Relaxed surfaces of Ge7Na2La14Te8 (C2/m)

Miller indices refer to the conventional cell with roughly a = 15.6 Å, b = 9.0 Å, c = 15.3 Å, beta = 99.8°. A slab's termination, or an adsorbate's site, needn't be the most stable one. Unless it was free, the lattice is the bulk crystal's, which may come from another functional.

A (11-1) slab (28 Ge, 56 La, 8 Na and 32 Te atoms), relaxed in r2SCAN:
124
Lattice="16.5082 0 0 -2.3281 17.8162 0 0 0 29.9894" pbc="T T F"
Na 15.032 11.123 7.763
Te 0.739 9.095 8.171
La 14.861 6.925 8.531
Te 1.472 0.178 8.56
Te 0.85 4.783 8.598
Te -0.195 13.675 8.558
La 13.857 15.484 8.613
Na 15.711 2.259 8.689
Ge 13.537 9.312 9.223
La 2.49 11.665 9.196
La 3.523 2.808 9.26
La 3.023 7.184 9.275
La 1.832 16.154 9.285
Ge 5.759 0.83 9.701
Ge 5.223 5.207 9.749
Ge 4.695 9.717 9.709
Ge 4.051 14.174 9.709
La 6.967 7.729 10.239
La 6.384 12.216 10.24
La 5.785 16.676 10.229
La 7.526 3.279 10.264
Te 8.548 14.785 10.332
Te 10.261 1.391 10.426
Te 9.675 5.786 10.383
Te 9.047 10.307 10.454
La 11.07 12.797 11.021
La 12.296 3.882 11.088
La 11.567 8.327 11.096
Ge 13.489 10.954 11.087
La 10.522 17.349 11.113
Ge 14.631 1.945 11.298
La -0.633 9.04 11.267
Ge 12.9 15.357 11.312
Ge 14.044 6.39 11.438
La 0.469 0.098 11.744
La -0.107 4.516 11.92
La -1.24 13.353 11.955
Te 2.549 2.613 12.331
Te 1.937 7.139 12.296
Te 1.396 11.492 12.275
Te 0.795 15.998 12.31
La 5.28 0.726 12.7
La 4.7 5.205 12.722
La 4.142 9.634 12.67
La 3.549 14.106 12.681
Ge 7.044 3.224 13.245
Ge 6.478 7.678 13.217
Ge 5.894 12.156 13.215
Ge 5.299 16.601 13.205
La 9.362 1.26 13.729
La 8.783 5.735 13.735
La 8.207 10.167 13.725
La 7.626 14.657 13.701
Te 11.458 3.801 14.123
Te 10.291 12.733 14.071
Te 9.803 17.183 14.14
Te 10.965 8.269 14.213
Na 12.892 10.958 14.332
Na 14.171 2.064 14.415
La 13.507 6.19 14.439
La 12.393 15.104 14.463
Ge 14.724 13.307 14.936
Ge -0.544 4.509 15.053
La 1.787 2.712 15.526
La 0.673 11.626 15.551
Na 0.009 15.752 15.574
Na 1.288 6.858 15.657
Te 4.377 0.633 15.849
Te 3.215 9.547 15.776
Te 3.89 5.083 15.918
Te 2.722 14.015 15.866
La 6.554 3.159 16.289
La 5.973 7.649 16.265
La 5.397 12.081 16.255
La 4.818 16.556 16.261
Ge 7.136 14.592 16.744
Ge 8.881 1.216 16.785
Ge 8.286 5.66 16.774
Ge 7.702 10.138 16.773
La 10.631 3.71 17.309
La 10.038 8.182 17.319
La 9.48 12.611 17.267
La 8.9 17.09 17.289
Te 13.385 1.818 17.68
Te 12.784 6.325 17.715
Te 12.243 10.677 17.693
Te 11.631 15.203 17.658
La 15.42 4.463 18.034
La 14.287 13.3 18.07
La 13.711 17.718 18.245
Ge 0.136 11.426 18.552
Ge 1.28 2.459 18.677
La 14.814 8.776 18.722
Ge -0.45 15.871 18.692
La 3.659 0.467 18.876
Ge 0.691 6.862 18.903
La 2.613 9.489 18.894
La 1.884 13.934 18.902
La 3.11 5.019 18.968
Te 5.133 7.509 19.535
Te 4.505 12.03 19.606
Te 3.919 16.425 19.564
Te 5.632 3.032 19.657
La 7.796 5.601 19.749
La 6.654 14.537 19.726
La 8.395 1.14 19.761
La 7.213 10.087 19.75
Ge 8.957 12.609 20.241
Ge 10.129 3.643 20.281
Ge 9.485 8.1 20.28
Ge 8.421 16.986 20.288
La 12.348 1.662 20.704
La 11.157 10.632 20.715
La 10.657 15.009 20.73
La 11.69 6.151 20.793
Ge 0.643 8.504 20.766
Na -1.531 15.557 21.3
La 0.323 2.332 21.376
Te 14.376 4.141 21.432
Te 13.33 13.033 21.392
Te 12.708 17.639 21.429
La -0.681 10.891 21.458
Te 13.441 8.722 21.818
Na -0.852 6.693 22.226

A (201) slab (14 Ge, 28 La, 4 Na and 16 Te atoms), relaxed in r2SCAN with the first 31 atoms held:
62
Lattice="9.0385 0 0 -4.5193 18.2942 0 0 0 25.5035" pbc="T T F"
La 0 0.391 11.04
La 4.519 0.379 11.072
Te 2.268 7.088 11.105
Te 6.771 7.088 11.105
La 0 9.543 11.084
Na 0 13.784 11.088
Ge 2.27 2.511 11.171
Ge 6.769 2.511 11.171
Ge -2.26 11.658 11.171
Ge 2.26 11.658 11.171
Te -2.252 16.229 11.238
Te 2.252 16.229 11.238
La 0 4.632 11.303
La 4.519 4.644 11.271
Na 4.519 9.533 11.254
La 4.519 13.774 11.259
La -2.445 11.573 14.201
La 2.445 11.573 14.201
Te 0 0.248 14.335
La 2.282 2.63 14.267
La 6.757 2.63 14.267
Te 4.519 0.102 14.372
Ge 0 4.71 14.37
Ge 4.519 4.737 14.353
Te 4.519 9.199 14.388
Te 0 9.345 14.351
Ge 4.519 13.87 14.362
La 2.237 6.817 14.456
La 6.801 6.817 14.456
La -2.445 16.167 14.522
La 2.445 16.167 14.522
Te 0 14.031 7.655
Te 0 4.825 7.82
Te 4.519 4.944 7.81
Te 4.519 13.933 7.866
Ge 0 0.225 8.022
Ge 4.519 0.216 8.047
La 2.105 7.218 8.037
La 6.934 7.218 8.037
Ge 0 9.346 7.982
La -2.262 16.488 8.037
La 2.262 16.488 8.037
La 2.285 2.347 8.16
La 6.754 2.347 8.16
La -2.113 11.699 8.266
La 2.113 11.699 8.266
La 0 4.791 17.421
La 4.519 4.806 17.405
Ge 2.242 6.966 17.444
Ge 6.796 6.966 17.444
La 4.519 13.95 17.439
Ge -2.159 15.972 17.415
Ge 2.159 15.972 17.415
Te -2.281 11.436 17.509
Te 2.281 11.436 17.509
Te 2.306 2.391 17.598
Te 6.732 2.391 17.598
La 0 9.018 17.551
La 4.519 8.99 17.592
La 0 18.118 17.582
Na 4.519 18.29 17.59
Na 0 13.829 17.864

A (11-1) slab (14 Ge, 28 La, 4 Na and 16 Te atoms), relaxed in r2SCAN with the first 23 atoms held:
62
Lattice="8.9838 0 0 2.139 16.3691 0 0 0 29.4333" pbc="T T F"
Te 2.19 2.889 12.302
Te 6.748 2.896 12.331
La 4.452 5.354 12.636
La 8.956 5.34 12.677
Ge 2.207 7.398 13.208
Ge 6.703 7.409 13.193
La 4.424 9.454 13.727
La 8.966 9.455 13.731
Te 2.214 11.941 14.113
Te 6.694 11.809 14.152
La 4.614 14.17 14.43
Na 8.755 14.176 14.439
Ge 4.492 0 14.995
Na 2.368 2.193 15.551
La 6.508 2.199 15.559
Te 4.429 4.56 15.838
Te 8.908 4.428 15.877
La 2.157 6.914 16.259
La 6.699 6.915 16.262
Ge 4.42 8.96 16.796
Ge 8.916 8.971 16.782
La 2.167 11.029 17.312
La 6.671 11.015 17.354
Na 8.814 16.353 7.823
Te 9.022 1.912 8.205
La 4.064 15.682 8.534
Te 4.315 1.548 8.596
La 6.687 3.946 9.217
La 2.23 3.962 9.253
Ge 10.514 14.702 9.256
Ge 4.473 5.904 9.692
Ge 8.931 5.901 9.728
La 2.203 7.921 10.222
La 6.716 7.918 10.225
Te 4.496 10.347 10.366
Te 8.93 10.324 10.465
La 2.243 12.554 11.043
La 6.724 12.661 11.072
Ge 8.88 14.813 11.11
La 8.942 0.556 11.324
Ge 4.499 14.762 11.426
La 4.522 0.504 11.884
Te 4.369 13.498 17.691
Te 8.917 13.51 17.697
La 6.551 15.897 17.985
La 2.147 15.868 18.386
Ge 2.167 1.626 18.683
Ge 6.704 1.597 18.668
La 4.379 3.713 18.89
La 8.966 3.705 18.904
Te 2.177 6.022 19.586
Te 6.666 5.987 19.634
La 4.416 8.471 19.757
La 8.906 8.471 19.759
Ge 2.172 10.535 20.321
Ge 6.642 10.542 20.331
La 8.896 12.479 20.731
La 4.399 12.476 20.761
Na 2.277 0.538 21.307
La 6.675 0.653 21.388
Te 6.667 14.861 21.438
Te 2.092 14.89 21.523

A (313) slab (28 Ge, 56 La, 8 Na and 32 Te atoms), relaxed in r2SCAN with the first 46 atoms held:
124
Lattice="15.6236 0 0 6.5851 21.7974 0 0 0 28.1395" pbc="T T F"
La 13.059 4.407 11.813
La 5.006 4.517 11.856
Ge 3.922 1.626 12.129
Ge 11.734 1.626 12.129
La 9.423 20.533 12.402
La 16.993 20.643 12.445
Te 7.871 17.611 12.538
La 6.602 14.481 12.567
La 14.382 14.509 12.581
Te 15.711 17.559 12.58
Ge 5.253 11.723 12.915
Ge 13.074 11.715 12.9
Te 10.405 5.859 13.233
La 3.943 8.959 13.224
La 1.406 3.024 13.278
Te 2.61 5.943 13.34
La 11.758 8.921 13.258
Na 9.205 2.769 13.519
Ge 7.812 0 13.678
Na 13.004 19.029 13.837
Te 19.599 15.854 14.016
La 18.265 12.838 14.132
La 10.45 12.876 14.098
Te 11.803 15.939 14.123
La 20.803 18.773 14.078
Ge 16.956 10.074 14.441
Ge 9.135 10.082 14.456
Te 6.497 4.238 14.776
Te 14.338 4.187 14.818
La 7.827 7.288 14.775
La 15.607 7.317 14.789
La 5.216 1.154 14.911
La 12.786 1.264 14.954
Ge 10.475 20.171 15.227
Ge 18.287 20.171 15.227
La 17.203 17.281 15.5
La 9.149 17.391 15.543
Te 15.651 14.358 15.636
La 14.382 11.228 15.666
La 6.538 11.257 15.679
Te 7.868 14.307 15.678
Ge 5.23 8.463 15.998
Ge 13.033 8.471 16.013
Te 2.562 2.606 16.331
La 11.724 5.707 16.323
La 3.915 5.669 16.356
Te 12.73 0.66 7.583
La 14.125 3.432 8.088
La 18.027 19.443 8.204
La 7.691 13.011 8.339
Ge 16.904 16.801 8.396
Te 6.322 10.292 8.535
Te 14.301 10.771 8.511
La 15.593 13.908 8.685
Ge 4.3 4.604 9.042
Ge 11.768 5.01 9.036
La 4.881 7.46 8.963
La 12.982 7.834 9.018
Te 15.553 20.95 9.369
La 10.611 2.043 9.483
La 2.551 2.112 9.473
Te 7.933 20.812 9.483
Ge 5.573 14.855 9.597
La 14.436 17.726 9.676
La 6.664 17.904 9.708
Ge 13.115 14.997 9.869
Ge 8.045 15.324 9.858
Te 10.41 9.178 10.086
Te 18.178 9.07 10.154
La 4.028 12.048 10.219
La 11.904 12.182 10.198
Na 17.131 5.912 10.363
La 9.366 6.217 10.357
Ge 15.661 3.275 10.529
Na 14.242 0.49 10.551
Te 11.76 19.195 10.727
La 18.329 16.101 10.927
Te 19.621 19.178 10.943
La 6.476 0.279 11.123
Ge 9.123 13.317 11.117
La 10.626 16.138 11.125
Ge 17.038 13.327 11.231
La 15.663 10.561 11.624
Te 6.555 7.416 11.684
Te 14.368 7.496 11.725
La 7.811 10.483 11.69
Te 10.387 2.608 16.478
La 15.773 21.35 16.479
Na 8.081 21.262 16.746
Ge 6.486 18.529 16.831
Na 5.001 15.836 17.035
La 18.188 9.677 17.13
La 13.028 15.75 17.064
Te 3.886 12.738 17.22
Te 11.806 12.71 17.226
La 10.42 9.644 17.269
Ge 16.847 6.86 17.502
La 7.717 4.045 17.645
Ge 9.118 6.783 17.608
La 15.598 4.191 17.724
Te 14.479 0.997 17.83
La 11.676 19.703 17.889
Te 6.607 0.874 17.959
La 19.543 19.751 17.952
Ge 15.41 17.098 18.072
La 9.224 13.995 18.369
La 16.991 14.273 18.425
Ge 10.363 16.807 18.351
Ge 17.954 17.117 18.411
La 6.549 7.944 18.615
La 14.354 8.075 18.688
Te 7.836 11.068 18.776
Te 15.779 11.16 18.825
Ge 5.34 5.018 18.983
La 12.065 2.335 19.136
La 4.131 2.374 19.084
Ge 13.002 5.151 19.084
La 8.071 18.4 19.258
Te 17.17 21.433 19.591
Te 9.526 21.143 19.749
Na 13.085 11.818 19.902
La 10.614 6.444 20.106
Na 16.314 18.672 20.313
Te 11.763 9.222 20.381

A (001) slab (7 Ge, 14 La, 2 Na and 8 Te atoms), relaxed in r2SCAN with the first 12 atoms held:
31
Lattice="8.9838 0 0 -4.437 7.8116 0 0 0 30.6744" pbc="T T F"
La 4.525 2.596 13.227
La -0.015 2.838 13.335
Na -2.069 6.434 13.333
La 2.071 6.423 13.335
Te 2.19 1.331 15.257
Te 6.748 1.302 15.252
Te 4.471 5.25 15.257
Te -0.008 5.234 15.393
La 4.452 0.049 17.389
La 8.956 0.016 17.36
La 2.262 3.912 17.388
La 6.703 3.916 17.389
Te 2.318 3.886 7.84
Te -2.481 6.671 8.176
La 2.415 1.453 9.81
La 4.473 5.011 9.823
La -0.032 5.245 9.808
Na 6.652 1.37 9.883
Ge 4.609 0.034 11.418
Ge 6.789 3.805 11.434
Ge 2.21 3.936 11.737
Ge 4.495 2.626 19.047
Ge 2.276 6.538 19.028
Ge -0.062 2.591 19.101
Ge -2.255 6.504 19.084
La 6.636 1.256 20.663
La 4.418 5.186 20.654
La 2.324 1.376 20.803
La 0.116 5.285 20.788
Te 4.529 0.04 22.634
Te 2.334 3.959 22.624

A (313) slab (28 Ge, 56 La, 8 Na and 32 Te atoms), relaxed in r2SCAN with the first 47 atoms held:
124
Lattice="15.6236 0 0 6.5851 21.7974 0 0 0 27.8537" pbc="T T F"
Ge 10.497 1.286 11.841
Ge 2.676 1.294 11.855
Te 6.624 17.248 12.176
Te 14.464 17.196 12.217
La 7.953 20.297 12.175
La 15.733 20.326 12.188
La 5.342 14.164 12.31
La 12.912 14.274 12.354
Ge 4.016 11.383 12.627
Ge 11.828 11.383 12.627
La 10.744 8.493 12.899
La 2.69 8.603 12.943
Te 9.192 5.57 13.036
La 7.923 2.44 13.065
La 15.703 2.469 13.078
Te 17.033 5.519 13.077
Ge 13.16 21.48 13.412
Ge 20.98 21.472 13.398
Te 18.312 15.616 13.73
La 11.85 18.716 13.722
La 9.312 12.781 13.776
Te 10.516 15.7 13.837
La 19.665 18.678 13.756
Na 17.111 12.526 14.016
Ge 15.718 9.757 14.176
Na 14.325 6.988 14.335
Te 5.297 3.814 14.514
La 3.963 0.798 14.629
La 11.772 0.836 14.595
Te 13.125 3.898 14.621
La 6.501 6.733 14.576
Ge 9.238 19.831 14.939
Ge 17.041 19.839 14.954
Te 6.621 13.944 15.316
Te 14.404 13.995 15.274
La 15.734 17.045 15.273
La 7.889 17.074 15.286
La 13.123 10.912 15.408
La 5.069 11.021 15.452
Ge 3.985 8.131 15.725
Ge 11.797 8.131 15.725
La 2.901 5.24 15.998
La 10.471 5.35 16.041
Te 1.349 2.318 16.134
Te 9.189 2.266 16.175
La 6.665 20.985 16.163
La 14.445 21.014 16.176
Na 13.797 12.823 7.587
Na 16.654 18.807 8.044
Te 4.969 10.433 8.088
Te 12.928 10.076 8.309
La 11.416 7.307 8.633
La 6.427 13.166 8.585
La 3.758 7.396 8.713
Ge 10.356 4.61 8.913
Ge 2.624 4.761 8.867
Te 14.389 20.446 8.959
Te 6.566 20.499 9.029
La 1.318 1.832 9.213
La 9.094 1.815 9.198
Ge 12.15 14.46 9.431
La 13.062 17.313 9.441
Ge 19.744 14.753 9.496
La 20.894 17.542 9.478
Ge 14.689 14.58 9.7
Te 16.921 8.867 9.891
La 10.581 11.782 9.896
Te 9.076 8.758 10.022
La 18.442 11.833 9.963
La 7.902 5.599 10.118
La 15.803 5.631 10.151
Ge 6.657 2.846 10.382
Ge 14.498 2.909 10.366
Te 10.563 18.844 10.621
Te 18.31 18.885 10.551
La 5.322 0.083 10.717
La 13.192 0.162 10.71
Na 9.473 15.722 10.836
La 17.098 15.809 10.823
Ge 8.002 13.022 11.011
Na 6.423 10.286 11.096
Te 13.121 7.109 11.324
La 11.826 4.042 11.429
La 14.343 10.124 11.396
La 4.006 4.062 11.45
Te 5.312 7.158 11.454
Ge 20.907 18.255 16.528
Ge 13.113 18.251 16.562
Te 10.494 12.358 16.891
La 11.797 15.458 16.914
La 19.598 15.485 16.907
La 17.128 9.48 16.969
Te 18.316 12.451 17.005
Na 9.349 9.219 17.239
Ge 7.813 6.465 17.351
La 14.181 3.551 17.494
Na 6.297 3.786 17.55
Te 5.304 0.618 17.705
Te 13.116 0.607 17.749
La 10.452 19.409 17.663
La 18.244 19.362 17.661
Ge 9.128 16.631 17.958
Ge 16.922 16.614 17.988
La 7.879 13.884 18.243
La 15.628 13.897 18.212
Te 6.706 10.699 18.307
La 12.907 7.756 18.394
La 5.114 7.586 18.51
Te 14.495 10.67 18.459
Ge 11.781 4.76 18.812
Ge 3.546 4.855 18.785
La 10.564 1.934 18.876
La 2.861 2.022 18.906
La 6.707 17.71 19.166
La 14.491 17.694 19.162
Te 7.959 20.844 19.262
Te 15.819 20.821 19.304
Ge 5.421 14.881 19.423
Ge 13.179 14.755 19.489
La 12.033 12.136 19.647
La 4.369 12.137 19.704
La 9.378 6.324 19.761
Te 2.833 9.381 19.931
Te 10.753 9.101 20.251
